Relaxed structures from a DFT study of B on Si's site next to interstitial C in SiC (P63mc); 4H polytype

They can include metastable forms, forms that only their symmetry keeps from distorting, and reference structures, such as a clean host or a free molecule. Many lattices were held, and may come from another functional. Learned potentials proposed many of the starting structures, and made any amorphous part.

A supercell with the defect (1 B, 49 C and 47 Si atoms, net moment 1 μB), relaxed in r2SCAN:
97
Lattice="9.2337 5.3311 0 -9.2337 5.3311 0 0 5.3311 10.0772" pbc="T T T"
Si 1.533 2.656 0.013
Si -3.083 5.32 0.007
Si -0.013 5.329 0.014
Si 9.222 5.338 0.013
Si -1.552 7.997 0
Si -1.579 2.644 0.08
C 6.015 5.31 1.8
C 4.531 7.888 1.793
C 1.559 2.651 1.901
C -6.151 5.289 1.888
C -3.074 5.306 1.898
C 3.029 5.302 1.874
C -0.003 5.358 1.902
C -4.631 7.961 1.882
C -1.572 8.022 1.891
C 1.505 8 1.886
C -0.021 10.678 1.902
C -1.489 2.694 2.065
B 5.655 6.82 2.107
Si -4.596 4.366 2.503
Si 1.52 4.431 2.527
Si 4.555 4.402 2.492
Si -6.145 7.074 2.52
Si -3.089 7.097 2.519
Si -0.022 7.134 2.524
Si 3.015 7.073 2.492
Si -1.594 9.828 2.507
Si 1.524 9.766 2.519
Si 0.05 1.776 2.569
Si -1.513 4.486 2.569
C 6.68 7.408 2.961
C 1.552 4.449 4.422
C -6.128 7.109 4.414
C -3.064 7.113 4.413
C 0.016 7.127 4.42
C 3.103 7.114 4.392
C 6.321 7.197 4.425
C -4.597 9.793 4.391
C -1.529 9.787 4.402
C 1.548 9.778 4.412
C 4.637 9.77 4.397
C -1.501 4.477 4.453
C 0.051 12.445 4.453
Si -3.062 5.337 5.039
Si 3.094 5.343 5.028
Si -4.596 8.011 5.03
Si -1.53 8.01 5.036
Si 1.557 8.008 5.039
Si 4.66 8.009 5.01
Si -3.042 10.691 5.015
Si 0.013 10.665 5.048
Si 3.092 10.66 5.024
Si 0.025 5.36 5.059
Si -7.659 8.003 5.052
Si 7.793 8.048 5.123
C 0.01 5.346 6.947
C -4.611 8.007 6.917
C -1.537 8.003 6.931
C 1.542 8.002 6.933
C 4.633 7.989 6.903
C -6.15 10.672 6.917
C -3.07 10.678 6.915
C 0.001 10.655 6.939
C 3.077 10.658 6.908
C 6.158 10.664 6.924
C 1.549 13.333 6.934
C -1.502 13.345 6.977
Si -6.156 8.896 7.543
Si 3.085 8.883 7.545
Si 6.163 8.882 7.547
Si 4.608 11.551 7.527
Si -1.541 6.23 7.569
Si 1.547 6.229 7.566
Si -3.073 8.892 7.558
Si -0.006 8.881 7.583
Si -4.612 11.552 7.551
Si -1.531 11.557 7.569
Si 1.54 11.551 7.554
Si 0.021 14.235 7.587
C -6.184 8.891 9.425
C 3.068 8.875 9.443
C 6.141 8.862 9.429
C -4.623 11.539 9.449
C 1.522 11.547 9.449
C 4.583 11.536 9.402
C -1.567 6.212 9.474
C 1.532 6.219 9.461
C -3.099 8.873 9.466
C -0.029 8.869 9.502
C -1.548 11.546 9.462
C -0.008 14.225 9.472
Si 6.105 10.632 10.016
Si 4.565 13.306 10.013
Si 3.057 10.65 10.059
Si -6.163 10.652 10.075
Si -4.627 13.311 10.068
Si 1.525 13.327 10.073

A supercell with the defect (1 B, 49 C and 47 Si atoms, net moment 1 μB), relaxed in HSE06:
97
Lattice="9.2337 5.3311 0 -9.2337 5.3311 0 0 5.3311 10.0772" pbc="T T T"
Si 1.533 2.656 0.013
Si -3.083 5.32 0.007
Si -0.013 5.329 0.014
Si 9.222 5.339 0.013
Si -1.552 7.997 -0.001
Si -1.581 2.644 0.082
C 6.015 5.311 1.801
C 4.532 7.887 1.793
C 1.559 2.651 1.902
C -6.15 5.288 1.889
C -3.074 5.305 1.899
C 3.029 5.302 1.874
C -0.003 5.358 1.902
C -4.631 7.961 1.882
C -1.572 8.023 1.891
C 1.505 8 1.886
C -0.021 10.678 1.902
C -1.492 2.692 2.067
B 5.655 6.82 2.106
Si -4.596 4.364 2.503
Si 1.52 4.431 2.527
Si 4.554 4.401 2.492
Si -6.145 7.073 2.52
Si -3.089 7.097 2.519
Si -0.023 7.134 2.524
Si 3.014 7.073 2.492
Si -1.596 9.83 2.507
Si 1.524 9.766 2.519
Si 0.049 1.776 2.57
Si -1.513 4.485 2.57
C 6.681 7.41 2.962
C 1.552 4.449 4.422
C -6.128 7.109 4.414
C -3.064 7.113 4.413
C 0.016 7.128 4.42
C 3.104 7.115 4.392
C 6.323 7.198 4.421
C -4.597 9.793 4.391
C -1.529 9.787 4.402
C 1.548 9.778 4.412
C 4.637 9.77 4.397
C -1.501 4.477 4.453
C 0.051 12.445 4.454
Si -3.062 5.337 5.039
Si 3.094 5.343 5.027
Si -4.596 8.012 5.029
Si -1.53 8.01 5.036
Si 1.558 8.008 5.039
Si 4.662 8.008 5.008
Si -3.042 10.692 5.015
Si 0.013 10.664 5.048
Si 3.092 10.66 5.023
Si 0.025 5.36 5.059
Si -7.659 8.003 5.051
Si 7.794 8.048 5.123
C 0.01 5.346 6.947
C -4.611 8.008 6.917
C -1.537 8.003 6.931
C 1.542 8.002 6.933
C 4.633 7.989 6.903
C -6.15 10.672 6.917
C -3.07 10.678 6.915
C 0.001 10.655 6.94
C 3.077 10.658 6.908
C 6.158 10.664 6.925
C 1.548 13.333 6.934
C -1.502 13.345 6.978
Si -6.156 8.896 7.543
Si 3.086 8.883 7.545
Si 6.163 8.882 7.547
Si 4.608 11.551 7.526
Si -1.541 6.23 7.569
Si 1.547 6.229 7.566
Si -3.073 8.893 7.558
Si -0.006 8.881 7.584
Si -4.612 11.552 7.551
Si -1.531 11.557 7.569
Si 1.54 11.551 7.554
Si 0.021 14.236 7.587
C -6.184 8.891 9.425
C 3.068 8.875 9.442
C 6.141 8.861 9.428
C -4.623 11.539 9.449
C 1.522 11.547 9.449
C 4.583 11.536 9.402
C -1.567 6.213 9.475
C 1.532 6.219 9.461
C -3.099 8.873 9.467
C -0.03 8.868 9.503
C -1.548 11.546 9.462
C -0.008 14.225 9.473
Si 6.105 10.632 10.015
Si 4.565 13.306 10.011
Si 3.057 10.65 10.059
Si -6.163 10.653 10.075
Si -4.628 13.311 10.067
Si 1.525 13.327 10.073

A supercell with the defect (1 B, 49 C and 47 Si atoms, net moment 1 μB), relaxed in PBEsol:
97
Lattice="9.2337 5.3311 0 -9.2337 5.3311 0 0 5.3311 10.0772" pbc="T T T"
Si 1.532 2.657 0.013
Si -3.083 5.32 0.007
Si -0.014 5.329 0.014
Si 9.222 5.339 0.014
Si -1.552 7.997 0
Si -1.583 2.643 0.086
C 6.018 5.312 1.805
C 4.536 7.891 1.794
C 1.558 2.652 1.902
C -6.149 5.287 1.889
C -3.075 5.306 1.899
C 3.029 5.303 1.874
C -0.004 5.359 1.902
C -4.632 7.96 1.882
C -1.574 8.025 1.892
C 1.505 8.001 1.886
C -0.021 10.678 1.902
C -1.505 2.686 2.07
B 5.648 6.816 2.097
Si -4.595 4.364 2.503
Si 1.518 4.431 2.528
Si 4.552 4.4 2.493
Si -6.145 7.071 2.521
Si -3.089 7.096 2.519
Si -0.024 7.136 2.525
Si 3.014 7.073 2.493
Si -1.595 9.831 2.508
Si 1.524 9.767 2.52
Si 0.049 1.774 2.57
Si -1.514 4.488 2.57
C 6.679 7.406 2.958
C 1.553 4.449 4.423
C -6.126 7.109 4.414
C -3.062 7.112 4.413
C 0.017 7.128 4.42
C 3.105 7.115 4.391
C 6.328 7.198 4.406
C -4.596 9.793 4.39
C -1.528 9.786 4.402
C 1.549 9.778 4.412
C 4.639 9.769 4.396
C -1.499 4.476 4.453
C 0.053 12.444 4.453
Si -3.061 5.337 5.039
Si 3.095 5.343 5.027
Si -4.594 8.012 5.029
Si -1.529 8.01 5.037
Si 1.559 8.008 5.039
Si 4.663 8.005 5.007
Si -3.043 10.692 5.013
Si 0.013 10.664 5.049
Si 3.094 10.659 5.023
Si 0.027 5.361 5.06
Si -7.657 8.003 5.052
Si 7.799 8.049 5.124
C 0.01 5.347 6.948
C -4.611 8.008 6.917
C -1.537 8.003 6.931
C 1.542 8.002 6.933
C 4.635 7.988 6.901
C -6.15 10.673 6.916
C -3.07 10.68 6.912
C 0.001 10.654 6.941
C 3.077 10.658 6.908
C 6.159 10.664 6.925
C 1.548 13.332 6.934
C -1.502 13.345 6.979
Si -6.156 8.897 7.542
Si 3.087 8.883 7.544
Si 6.162 8.882 7.547
Si 4.608 11.552 7.525
Si -1.541 6.231 7.571
Si 1.548 6.23 7.567
Si -3.073 8.894 7.558
Si -0.006 8.88 7.586
Si -4.612 11.552 7.551
Si -1.531 11.557 7.569
Si 1.54 11.551 7.554
Si 0.023 14.237 7.589
C -6.186 8.892 9.424
C 3.068 8.875 9.442
C 6.14 8.86 9.429
C -4.624 11.539 9.449
C 1.521 11.546 9.449
C 4.583 11.537 9.402
C -1.568 6.212 9.476
C 1.531 6.219 9.462
C -3.099 8.874 9.465
C -0.033 8.867 9.506
C -1.549 11.546 9.462
C -0.008 14.225 9.474
Si 6.105 10.632 10.014
Si 4.565 13.308 10.008
Si -6.163 10.653 10.076
Si 3.057 10.651 10.06
Si -4.628 13.312 10.068
Si 1.526 13.327 10.073

A supercell with the defect (1 B, 49 C and 47 Si atoms, net moment 1 μB), relaxed in RPBE:
97
Lattice="9.2337 5.3311 0 -9.2337 5.3311 0 0 5.3311 10.0772" pbc="T T T"
Si 1.532 2.657 0.013
Si -3.083 5.32 0.007
Si -0.014 5.329 0.014
Si 9.222 5.339 0.014
Si -1.552 7.997 0
Si -1.582 2.644 0.085
C 6.017 5.31 1.803
C 4.532 7.891 1.793
C 1.559 2.651 1.902
C -6.15 5.287 1.889
C -3.075 5.305 1.899
C 3.029 5.302 1.874
C -0.003 5.359 1.902
C -4.631 7.959 1.882
C -1.573 8.024 1.892
C 1.505 8.001 1.886
C -0.022 10.678 1.902
C -1.497 2.69 2.065
B 5.649 6.817 2.098
Si -4.595 4.364 2.503
Si 1.518 4.431 2.528
Si 4.553 4.4 2.493
Si -6.145 7.072 2.521
Si -3.089 7.096 2.519
Si -0.024 7.135 2.525
Si 3.013 7.073 2.493
Si -1.596 9.83 2.508
Si 1.524 9.767 2.52
Si 0.05 1.774 2.569
Si -1.514 4.488 2.569
C 6.679 7.407 2.959
C 1.553 4.449 4.423
C -6.127 7.109 4.414
C -3.062 7.112 4.413
C 0.017 7.128 4.42
C 3.105 7.115 4.391
C 6.324 7.197 4.416
C -4.595 9.794 4.39
C -1.529 9.787 4.402
C 1.549 9.778 4.411
C 4.638 9.769 4.396
C -1.5 4.477 4.453
C 0.052 12.444 4.453
Si -3.062 5.337 5.039
Si 3.095 5.343 5.027
Si -4.595 8.012 5.029
Si -1.529 8.01 5.037
Si 1.559 8.008 5.039
Si 4.662 8.006 5.008
Si -3.043 10.692 5.015
Si 0.013 10.664 5.049
Si 3.093 10.659 5.023
Si 0.027 5.361 5.06
Si -7.657 8.003 5.052
Si 7.798 8.049 5.125
C 0.01 5.347 6.948
C -4.611 8.008 6.917
C -1.537 8.003 6.931
C 1.542 8.002 6.933
C 4.634 7.989 6.902
C -6.15 10.673 6.916
C -3.07 10.679 6.914
C 0.001 10.654 6.941
C 3.077 10.658 6.908
C 6.159 10.664 6.925
C 1.548 13.332 6.934
C -1.502 13.345 6.98
Si -6.155 8.897 7.542
Si 3.087 8.883 7.545
Si 6.162 8.882 7.547
Si 4.608 11.552 7.525
Si -1.541 6.231 7.571
Si 1.548 6.23 7.567
Si -3.073 8.894 7.559
Si -0.006 8.88 7.586
Si -4.612 11.552 7.552
Si -1.531 11.556 7.569
Si 1.54 11.551 7.554
Si 0.023 14.236 7.589
C -6.186 8.892 9.424
C 3.068 8.875 9.442
C 6.141 8.86 9.428
C -4.624 11.539 9.449
C 1.521 11.546 9.449
C 4.583 11.537 9.401
C -1.568 6.213 9.475
C 1.532 6.219 9.462
C -3.099 8.873 9.466
C -0.032 8.868 9.504
C -1.549 11.546 9.462
C -0.008 14.225 9.474
Si 6.105 10.631 10.013
Si 4.564 13.307 10.008
Si -6.163 10.653 10.076
Si 3.057 10.65 10.059
Si -4.628 13.312 10.068
Si 1.526 13.327 10.073
